Relaxed structures: Fm-3m Au(111) on Fd-3m LuIr2(111)

3 cells of Au(111) on 1 of LuIr2(111), with [11-2] along [10-1]; the film is strained by +4.3% and +4.3% in the plane and −5.6% along its normal. The learned potential PET-MAD placed the film on the substrate, for up to three pairs of terminations. DFT then relaxed up to 6 Å on each side of the interface, with the rest of the substrate held and the rest of the film rigid, and the same atoms of each slab alone.

The strained slab of Fm-3m Au(111) alone (15 Au atoms), relaxed in r2SCAN+rVV10:
15
Lattice="5.2542 0 0 -2.6271 4.5503 0 0 0 22.4" pbc="T T F"
Au 0.877 1.516 6.755
Au -1.75 3.033 6.755
Au 0.877 4.549 6.755
Au 0.005 0.005 8.986
Au 2.632 1.522 8.986
Au 0.005 3.039 8.986
Au 4.375 1.506 11.198
Au 1.748 3.023 11.198
Au -0.879 4.54 11.198
Au 0.874 1.504 13.436
Au 3.501 3.021 13.436
Au 0.874 4.537 13.436
Au 2.627 1.504 15.712
Au -0.001 3.021 15.712
Au 2.627 4.537 15.712

The interface (15 Au, 12 Ir and 6 Lu atoms), relaxed in r2SCAN+rVV10:
33
Lattice="5.2542 0 0 -2.6271 4.5503 0 0 0 35.84" pbc="T T F"
Lu 2.626 1.516 6.795
Ir 2.627 4.546 7.122
Lu 0.004 3.032 7.884
Ir 1.3 0.749 9.347
Ir 3.959 0.743 9.345
Ir 2.638 3.048 9.34
Lu 0.001 3.032 11.027
Ir 2.628 1.517 11.471
Lu 0 0 12.025
Ir 2.629 0.023 13.636
Ir 1.317 2.271 13.635
Ir 3.916 2.283 13.636
Lu 0 0.006 15.258
Ir -0.004 3.039 15.739
Lu 2.638 1.524 16.456
Ir 0.194 1.479 17.811
Ir 1.223 3.962 17.835
Ir -1.414 3.638 17.857
Au 2.631 1.537 19.513
Au 5.245 0.014 20.163
Au 0.015 3.021 20.164
Au 1.788 0.05 22.267
Au 4.29 1.516 22.272
Au 1.794 2.95 22.268
Au 0.871 1.504 24.499
Au 3.499 3.021 24.499
Au 0.871 4.538 24.499
Au 2.624 1.502 26.737
Au -0.003 3.018 26.737
Au 2.624 4.535 26.737
Au 4.377 1.502 29.013
Au 1.75 3.018 29.013
Au -0.877 4.535 29.013

The interface (15 Au, 12 Ir and 6 Lu atoms), relaxed in r2SCAN+rVV10:
33
Lattice="5.2542 0 0 -2.6271 4.5503 0 0 0 35.84" pbc="T T F"
Ir -2.615 4.542 6.633
Lu 0.004 3.026 7.112
Ir 1.314 0.738 8.734
Ir 3.956 0.756 8.726
Ir 2.621 3.028 8.708
Lu 0.002 3.026 10.322
Ir 2.629 1.513 10.856
Lu 2.626 4.543 11.37
Ir 2.627 0 13.005
Ir -1.314 2.275 13.005
Ir 1.314 2.275 13.005
Lu 5.244 0.004 14.602
Ir 0.001 3.034 15.155
Lu 2.623 1.516 15.605
Ir -0.012 1.496 17.23
Ir -1.355 3.803 17.199
Ir 1.312 3.804 17.245
Lu 2.612 1.512 18.767
Au 0 1.51 20.121
Au -1.333 3.774 20.098
Au 1.292 3.798 20.129
Au 2.606 1.507 21.93
Au -0.014 3.002 22.541
Au 2.638 4.509 22.552
Au 4.379 1.481 24.688
Au 1.752 2.998 24.688
Au -0.875 4.515 24.688
Au 0.878 1.478 26.925
Au 3.505 2.995 26.925
Au 0.878 4.512 26.925
Au 2.631 1.479 29.201
Au 0.003 2.995 29.201
Au 2.631 4.512 29.201

The slab of Fd-3m LuIr2(111) alone (12 Ir and 6 Lu atoms), relaxed in r2SCAN+rVV10:
18
Lattice="5.2542 0 0 -2.6271 4.5503 0 0 0 25.6" pbc="T T F"
Ir -2.615 4.542 6.808
Lu 0.004 3.026 7.287
Ir 1.314 0.738 8.909
Ir 3.956 0.756 8.902
Ir 2.621 3.028 8.883
Lu 0.002 3.026 10.498
Ir 2.629 1.513 11.031
Lu 2.626 4.543 11.545
Ir 2.627 0 13.181
Ir -1.314 2.275 13.181
Ir 1.314 2.275 13.181
Lu 5.248 0.004 14.755
Ir 0.002 3.032 15.344
Lu 2.629 1.517 15.712
Ir 0 1.494 17.43
Ir -1.336 3.804 17.422
Ir 1.334 3.813 17.425
Lu 2.62 1.522 18.747
